Relaxed surfaces of CuAl11Ti4 (I4/mmm)

Miller indices refer to the conventional cell with roughly a = 7.9 Å, c = 7.9 Å. A slab's termination, or an adsorbate's site, needn't be the most stable one. Unless it was free, the lattice is the bulk crystal's, which may come from another functional.

A (111) slab (55 Al, 5 Cu and 20 Ti atoms), relaxed in r2SCAN:
80
Lattice="11.0898 0 0 5.4627 9.651 0 0 0 23.8889" pbc="T T F"
Al 5.66 0.059 7.233
Al 8.494 0.078 7.226
Al 2.839 4.896 7.233
Al 8.383 4.888 7.189
Al 11.161 4.888 7.214
Al 9.751 7.305 7.214
Al 4.252 7.353 7.226
Al 2.817 0.047 7.252
Al 1.428 2.428 7.252
Al 6.991 2.47 7.266
Al 5.594 4.867 7.266
Cu 0.092 0.054 7.503
Ti 4.242 2.473 7.514
Ti 12.521 7.3 7.549
Ti 9.754 2.535 7.564
Ti 7.011 7.24 7.564
Al 4.305 0.879 9.632
Al 9.83 0.86 9.615
Al 2.886 3.313 9.632
Al 5.59 8.131 9.615
Al 13.928 8.121 9.632
Ti 7.064 0.821 9.726
Cu 5.613 3.272 9.671
Al 8.292 3.285 9.654
Al 11.195 3.297 9.657
Al 6.943 5.598 9.654
Ti 4.194 5.743 9.726
Ti 9.727 5.671 9.672
Al 12.503 5.687 9.694
Al 8.384 8.119 9.657
Al 11.108 8.079 9.694
Ti 1.517 0.885 9.753
Al 2.896 1.688 11.944
Al 5.679 1.721 11.893
Al 8.441 1.688 11.944
Al 4.295 4.094 11.893
Ti 12.602 4.06 11.944
Al 9.845 4.154 11.933
Al 5.627 6.514 11.944
Al 8.465 6.522 11.933
Cu 11.172 6.514 11.944
Ti 15.278 8.908 11.89
Ti 9.741 8.967 11.944
Al 11.202 1.655 11.996
Ti 7.066 4.12 11.998
Al 13.879 6.506 11.956
Al 6.959 8.933 11.996
Al 12.499 8.874 11.956
Ti 4.274 2.492 14.136
Cu 0.179 0.104 14.217
Al 5.686 0.08 14.231
Al 8.589 0.092 14.235
Ti 9.818 2.556 14.163
Al 2.87 4.909 14.231
Al 11.235 4.948 14.194
Ti 7.06 7.285 14.163
Al 9.841 7.34 14.194
Al 4.311 7.429 14.235
Ti 12.617 7.356 14.217
Al 2.906 0.064 14.257
Al 1.487 2.497 14.257
Al 7.051 2.517 14.274
Al 5.664 4.897 14.274
Al 8.416 4.907 14.257
Ti 7.127 0.842 16.325
Ti 9.823 5.727 16.34
Ti 4.243 5.787 16.325
Ti 1.549 0.903 16.374
Cu 5.7 3.323 16.386
Al 4.363 0.949 16.637
Al 9.89 0.906 16.623
Al 2.975 3.33 16.637
Al 5.66 8.16 16.623
Al 8.388 3.299 16.663
Al 11.222 3.318 16.656
Al 7.002 5.674 16.663
Al 12.592 5.723 16.675
Al 8.415 8.131 16.656
Al 11.183 8.14 16.675
Al 13.961 8.14 16.7

A (211) slab (44 Al, 4 Cu and 16 Ti atoms), relaxed in r2SCAN with the first 24 atoms held:
64
Lattice="6.8078 0 0 -0.1338 11.089 0 0 0 26.8279" pbc="T T F"
Al 4.583 2.869 11.426
Al 4.606 5.658 11.386
Al 4.516 8.414 11.426
Al 4.561 0.081 11.466
Ti 0.015 1.521 12.212
Al 0.046 4.304 12.175
Al 0.022 9.849 12.236
Ti 0 7.066 12.285
Cu 2.358 0.111 13.034
Al 2.312 2.814 13.044
Al 2.292 5.655 13.034
Al 2.271 8.496 13.025
Al 4.561 1.461 13.833
Ti 4.583 4.244 13.784
Al 4.537 7.006 13.894
Ti 4.568 9.789 13.857
Al 0.156 0.141 14.603
Al 0.067 2.897 14.643
Al 0 8.441 14.643
Al -0.022 5.653 14.683
Ti 2.24 7.093 15.429
Al 2.271 9.876 15.392
Ti 2.358 1.549 15.502
Al 2.381 4.332 15.453
Al 0.099 1.464 7.365
Al 0.007 6.956 7.427
Ti 0.045 4.23 7.563
Ti -0.023 9.753 7.608
Al 2.273 8.398 8.018
Al 2.376 0.098 8.05
Al 2.356 2.859 8.079
Al 2.284 5.623 8.087
Al 4.556 4.289 8.914
Al 4.44 9.798 8.902
Ti 4.485 7.048 9.041
Ti 4.592 1.486 9.082
Al 0.073 0.108 9.819
Al 0.073 2.891 9.814
Cu 0.021 5.614 9.816
Al -0.021 8.305 9.823
Al 2.317 1.441 10.642
Al 2.204 6.975 10.559
Ti 2.209 9.759 10.596
Ti 2.338 4.225 10.667
Cu 4.596 5.687 16.231
Al 4.635 0.11 16.262
Al 4.603 3.016 16.258
Al 4.515 8.416 16.264
Al -0.001 7.028 17.032
Ti 0.023 9.809 16.988
Al 0.11 1.514 17.059
Ti 0.134 4.27 17.066
Al 2.346 5.696 17.934
Al 2.322 2.906 18.042
Al 2.265 8.439 17.994
Al 2.317 0.149 18.063
Ti 4.603 1.553 18.491
Ti 4.564 7.068 18.553
Al 4.556 4.307 18.791
Al 4.456 9.867 18.847
Cu 6.706 0.158 19.18
Al -0.06 5.742 19.419
Al 6.681 8.473 19.375
Al 6.74 2.763 19.478
